Relaxed structures: Fm-3m Ir(111) on P-3m1 SrMg2N2(0001)

7 cells of Ir(111) on 4 of SrMg2N2(0001), with [3-1-2] along [11-20]; the film is strained by +0.5% and +0.5% in the plane and −0.1% along its normal. The learned potential PET-MAD placed the film on the substrate, for up to three pairs of terminations. DFT then relaxed up to 6 Å on each side of the interface, with the rest of the substrate held and the rest of the film rigid, and the same atoms of each slab alone.

The interface (Ir42Mg24N24Sr12), relaxed in r2SCAN+rVV10:
102
Lattice="7.2053 0 0 -3.6027 6.24 0 0 0 44.8" pbc="T T F"
Mg 1.801 1.041 6.917
Mg 5.403 1.041 6.917
Mg -0.001 4.161 6.917
Mg 3.602 4.161 6.917
N 0 2.079 7.501
N 3.602 2.079 7.501
N -1.802 5.199 7.501
N 1.801 5.199 7.501
Sr 0.009 0.006 9.271
Sr 3.612 0.006 9.271
Sr -1.792 3.126 9.271
Sr 1.81 3.126 9.271
N 1.803 1.04 11.062
N 5.406 1.04 11.062
N 0.002 4.16 11.062
N 3.605 4.16 11.062
Mg 0 2.08 11.611
Mg 3.603 2.08 11.611
Mg -1.801 5.2 11.611
Mg 1.801 5.2 11.611
Mg 1.801 1.04 13.265
Mg 5.404 1.04 13.265
Mg 0 4.16 13.265
Mg 3.603 4.16 13.265
N 0 2.08 13.827
N 3.603 2.08 13.827
N -1.801 5.2 13.827
N 1.801 5.2 13.827
Sr 0 0 15.605
Sr 3.603 0 15.605
Sr -1.801 3.12 15.605
Sr 1.801 3.12 15.605
N 1.801 1.04 17.384
N 5.404 1.04 17.384
N 0 4.16 17.384
N 3.603 4.16 17.384
Mg 0 2.08 17.945
Mg 3.603 2.08 17.945
Mg -1.801 5.2 17.945
Mg 1.801 5.2 17.945
Mg 1.8 1.04 19.611
Mg 5.405 1.042 19.61
Mg 0.001 4.159 19.61
Mg 3.603 4.16 19.601
N 3.602 2.092 20.146
N -1.81 5.194 20.146
N 1.812 5.195 20.146
N 0 2.08 20.194
Sr 3.604 0.001 21.878
Sr -0.005 0.036 21.966
Sr -1.768 3.107 21.967
Sr 1.774 3.099 21.967
N 1.814 1.042 23.507
N 5.398 1.029 23.51
N -0.006 4.173 23.512
N 3.603 4.16 24.34
Mg 3.65 1.848 24.43
Mg 0.001 2.079 24.418
Mg 1.578 5.277 24.431
Mg -1.623 5.362 24.429
Ir 3.613 4.154 26.269
Ir 0.495 0.592 26.94
Ir 5.678 2.403 26.939
Ir 1.057 3.244 26.94
Ir 3.123 1.48 26.985
Ir -1.035 5.069 26.981
Ir 1.541 5.921 26.984
Ir 6.199 0.885 29.122
Ir 1.551 1.795 29.121
Ir 4.119 2.688 29.121
Ir -0.516 3.556 29.121
Ir 2.087 4.455 29.117
Ir -2.575 5.33 29.117
Ir 0.009 6.236 29.151
Ir 2.067 0.307 31.317
Ir 4.653 1.187 31.317
Ir 0.012 2.082 31.331
Ir 2.586 2.974 31.317
Ir -2.05 3.863 31.317
Ir 0.52 4.748 31.318
Ir 3.104 5.646 31.318
Ir 0.523 0.593 33.54
Ir 3.096 1.484 33.54
Ir 5.669 2.376 33.54
Ir 1.037 3.267 33.54
Ir 3.611 4.159 33.54
Ir -1.021 5.05 33.54
Ir 1.552 5.942 33.54
Ir 3.613 0 35.736
Ir 6.186 0.891 35.736
Ir 1.554 1.783 35.736
Ir 4.127 2.674 35.736
Ir -0.505 3.566 35.736
Ir 2.069 4.457 35.736
Ir -2.563 5.348 35.736
Ir 2.069 0.295 37.891
Ir 4.642 1.187 37.891
Ir 0.01 2.078 37.891
Ir 2.584 2.97 37.891
Ir -2.048 3.861 37.891
Ir 0.525 4.753 37.891
Ir 3.098 5.644 37.891

The strained slab of Fm-3m Ir(111) alone (Ir42), relaxed in r2SCAN+rVV10:
42
Lattice="7.2053 0 0 -3.6027 6.24 0 0 0 24" pbc="T T F"
Ir 0.527 0.598 6.538
Ir 3.1 1.489 6.538
Ir 5.674 2.381 6.538
Ir 1.042 3.272 6.538
Ir 3.615 4.163 6.538
Ir -1.017 5.055 6.538
Ir 1.556 5.946 6.538
Ir 3.612 0.005 8.695
Ir 6.186 0.896 8.695
Ir 1.554 1.787 8.695
Ir 4.127 2.679 8.695
Ir -0.505 3.57 8.695
Ir 2.068 4.462 8.695
Ir -2.564 5.353 8.695
Ir 2.072 0.305 10.894
Ir 4.645 1.197 10.894
Ir 0.013 2.088 10.894
Ir 2.587 2.979 10.894
Ir -2.045 3.871 10.894
Ir 0.528 4.762 10.894
Ir 3.101 5.654 10.894
Ir 0.523 0.598 13.117
Ir 3.096 1.49 13.117
Ir 5.669 2.381 13.117
Ir 1.037 3.273 13.117
Ir 3.611 4.164 13.117
Ir -1.021 5.055 13.117
Ir 1.552 5.947 13.117
Ir 3.613 0.005 15.313
Ir 6.186 0.897 15.313
Ir 1.554 1.788 15.313
Ir 4.127 2.679 15.313
Ir -0.505 3.571 15.313
Ir 2.069 4.462 15.313
Ir -2.563 5.354 15.313
Ir 2.069 0.301 17.468
Ir 4.642 1.192 17.468
Ir 0.01 2.083 17.468
Ir 2.584 2.975 17.468
Ir -2.048 3.866 17.468
Ir 0.525 4.758 17.468
Ir 3.098 5.649 17.468
